Relaxed structures from a DFT study of P on In's site in InP (F-43m)

They can include metastable forms, forms that only their symmetry keeps from distorting, and reference structures, such as a clean host or a free molecule. Many lattices were held, and may come from another functional. Learned potentials proposed many of the starting structures, and made any amorphous part.

A supercell with the defect (31 In and 33 P atoms, charge +2), relaxed in HSE06:
64
Lattice="0 0 11.8134 0 11.8135 0 -11.8135 0 0" pbc="T T T"
P -5.906 -0.001 0.001
In -0.002 -0.001 0.001
In -5.906 5.908 0.001
In -0.002 5.909 0.002
In -8.842 2.936 0.06
In -2.972 8.879 0.062
P -4.597 1.306 1.31
P -7.212 10.504 1.31
P -10.353 1.478 1.476
P -7.384 4.447 1.476
P -1.508 4.396 1.465
P -10.302 7.414 1.464
P -4.426 7.364 1.481
P -1.457 10.333 1.481
In -8.841 0.065 2.932
In -5.972 2.934 2.932
In -5.845 8.879 2.934
In -2.973 11.752 2.934
In -0.014 2.963 2.958
In -8.87 5.92 2.958
In -2.945 5.891 2.962
In -11.798 8.851 2.961
P -7.383 1.476 4.449
P -1.509 1.467 4.398
P -10.337 4.43 4.43
P -4.443 4.395 4.399
P -7.373 7.416 4.398
P -1.474 7.381 4.432
P -10.302 10.349 4.399
P -4.426 10.333 4.45
In -5.906 -0.001 5.905
In -8.87 2.962 5.918
In -2.949 2.963 5.894
In -5.905 5.909 5.905
In 0 5.907 5.906
In -8.87 8.855 5.893
In -2.945 8.851 5.922
In -0.004 11.809 5.903
P -10.308 1.465 7.413
P -4.431 1.477 7.368
P -7.373 4.399 7.414
P -1.477 4.43 7.383
P -10.337 7.383 7.383
P -4.443 7.415 7.419
P -7.384 10.338 7.367
P -1.508 10.349 7.418
In -2.975 0.065 8.88
In -5.847 2.935 8.879
In -11.803 2.962 8.85
In -8.869 5.896 8.851
In -2.948 5.92 8.851
In -5.972 8.882 8.88
In -0.013 8.856 8.851
In -8.842 11.755 8.878
P -1.457 1.476 10.338
P -10.307 4.4 10.347
P -4.431 4.447 10.336
P -7.383 7.365 10.337
P -1.508 7.415 10.347
P -10.353 10.338 10.336
P -7.211 1.304 10.51
P -4.597 10.504 10.508
In -2.974 2.934 11.749
In -8.84 8.882 11.748

A supercell with the defect (31 In and 33 P atoms, charge +2), relaxed in PBEsol:
64
Lattice="0 0 11.8134 0 11.8135 0 -11.8135 0 0" pbc="T T T"
P -5.906 -0.001 0.001
In -0.003 0 0.001
In -5.906 5.91 0
In -0.005 5.911 0.006
In -8.841 2.935 0.056
In -2.973 8.881 0.061
P -4.589 1.309 1.316
P -7.216 10.498 1.317
P -10.355 1.479 1.475
P -7.384 4.448 1.475
P -1.508 4.394 1.464
P -10.3 7.415 1.463
P -4.423 7.36 1.483
P -1.452 10.33 1.484
In -8.838 0.065 2.928
In -5.97 2.93 2.926
In -5.845 8.88 2.933
In -2.973 11.752 2.933
In -0.013 2.964 2.958
In -8.87 5.92 2.957
In -2.943 5.888 2.965
In -11.794 8.849 2.964
P -7.383 1.477 4.45
P -1.509 1.468 4.399
P -10.338 4.431 4.429
P -4.444 4.393 4.399
P -7.374 7.415 4.398
P -1.473 7.38 4.433
P -10.3 10.35 4.399
P -4.423 10.33 4.454
In -5.906 -0.001 5.903
In -8.871 2.963 5.916
In -2.95 2.963 5.894
In -5.904 5.909 5.904
In -0.001 5.908 5.906
In -2.943 8.849 5.926
In -8.87 8.855 5.893
In -0.005 11.808 5.902
P -10.309 1.466 7.411
P -4.432 1.478 7.366
P -7.375 4.401 7.413
P -1.477 4.431 7.382
P -10.338 7.384 7.383
P -4.444 7.414 7.419
P -7.385 10.339 7.365
P -1.507 10.349 7.42
In -11.804 2.964 8.85
In -2.949 5.92 8.85
In -2.978 0.064 8.882
In -5.851 2.934 8.88
In -8.871 5.898 8.851
In -5.971 8.886 8.883
In -0.013 8.856 8.85
In -8.841 11.757 8.878
P -1.456 1.477 10.337
P -10.309 4.403 10.347
P -4.432 4.448 10.335
P -7.383 7.364 10.337
P -1.508 7.415 10.345
P -10.354 10.339 10.336
P -7.214 1.307 10.507
P -4.59 10.497 10.503
In -2.98 2.93 11.749
In -8.837 8.887 11.75

A supercell with the defect (31 In and 33 P atoms, charge +2), relaxed in RPBE:
64
Lattice="0 0 11.8134 0 11.8135 0 -11.8135 0 0" pbc="T T T"
In -0.003 -0.001 0.001
In -5.905 5.909 0.001
In -0.005 5.911 0.005
P -5.906 11.812 0.001
In -8.839 2.933 0.051
In -2.975 8.882 0.057
P -4.595 1.304 1.312
P -7.211 10.502 1.312
P -10.352 1.477 1.473
P -7.384 4.446 1.474
P -1.509 4.393 1.463
P -10.299 7.415 1.462
P -4.423 7.361 1.483
P -1.455 10.331 1.482
In -8.835 0.06 2.926
In -5.967 2.927 2.925
In -5.848 8.883 2.931
In -2.975 11.757 2.931
In -0.012 2.963 2.957
In -8.869 5.92 2.957
In -2.943 5.889 2.964
In -11.796 8.85 2.963
P -7.382 1.476 4.449
P -1.509 1.468 4.397
P -10.337 4.431 4.429
P -4.445 4.393 4.398
P -7.372 7.416 4.397
P -1.474 7.38 4.433
P -10.3 10.35 4.398
P -4.423 10.332 4.452
In -5.906 -0.001 5.904
In -8.871 2.963 5.916
In -2.951 2.963 5.895
In -5.905 5.909 5.904
In 0 5.908 5.906
In -2.944 8.85 5.925
In -8.869 8.857 5.894
In -0.005 11.808 5.901
P -10.309 1.465 7.411
P -4.434 1.478 7.368
P -7.374 4.4 7.414
P -1.478 4.431 7.383
P -10.337 7.385 7.383
P -4.445 7.415 7.42
P -7.383 10.34 7.368
P -1.509 10.351 7.42
In -11.805 2.963 8.849
In -2.981 0.061 8.884
In -5.858 2.931 8.883
In -8.871 5.898 8.851
In -2.951 5.919 8.851
In -5.966 8.889 8.886
In -0.012 8.857 8.851
In -8.84 11.763 8.88
P -1.457 1.476 10.338
P -10.309 4.401 10.348
P -4.433 4.444 10.337
P -7.381 7.365 10.338
P -1.509 7.416 10.346
P -10.352 10.34 10.337
P -7.211 1.302 10.511
P -4.594 10.502 10.509
In -2.981 2.928 11.753
In -8.834 8.888 11.753

A supercell with the defect (31 In and 33 P atoms, charge +2), relaxed in r2SCAN:
64
Lattice="0 0 11.8134 0 11.8135 0 -11.8135 0 0" pbc="T T T"
P -5.906 -0.001 0.002
In -5.906 5.91 0.001
In -0.003 5.91 0.005
In -0.004 11.812 0.001
In -8.842 2.935 0.055
In -2.974 8.881 0.058
P -4.596 1.305 1.311
P -7.212 10.503 1.31
P -10.352 1.476 1.474
P -7.383 4.445 1.474
P -1.508 4.394 1.465
P -10.301 7.415 1.465
P -4.425 7.364 1.481
P -1.458 10.332 1.481
In -8.839 0.063 2.929
In -5.97 2.932 2.929
In -5.848 8.881 2.932
In -2.974 11.755 2.933
In -0.012 2.961 2.957
In -8.868 5.919 2.957
In -2.945 5.892 2.962
In -11.799 8.852 2.962
P -7.381 1.475 4.448
P -1.509 1.466 4.398
P -10.337 4.43 4.429
P -4.442 4.394 4.398
P -7.372 7.416 4.398
P -1.474 7.38 4.433
P -10.301 10.348 4.398
P -4.426 10.332 4.449
In -8.869 2.962 5.914
In -2.95 2.961 5.895
In -5.902 5.91 5.904
In -0.001 5.907 5.906
In -8.868 8.857 5.895
In -2.946 8.852 5.921
In -5.906 11.812 5.903
In -0.003 11.809 5.904
P -10.307 1.467 7.413
P -4.433 1.476 7.368
P -7.373 4.4 7.413
P -1.478 4.43 7.383
P -10.337 7.384 7.383
P -4.442 7.416 7.42
P -7.383 10.34 7.368
P -1.509 10.348 7.419
In -2.978 0.062 8.881
In -5.852 2.934 8.879
In -11.806 2.962 8.851
In -8.869 5.899 8.851
In -2.95 5.918 8.853
In -5.97 8.885 8.882
In -0.012 8.857 8.852
In -8.842 11.759 8.879
P -1.459 1.474 10.339
P -10.307 4.401 10.347
P -4.433 4.445 10.338
P -7.381 7.366 10.339
P -1.509 7.415 10.347
P -10.352 10.34 10.337
P -7.209 1.302 10.511
P -4.596 10.503 10.509
In -2.978 2.932 11.751
In -8.839 8.884 11.75
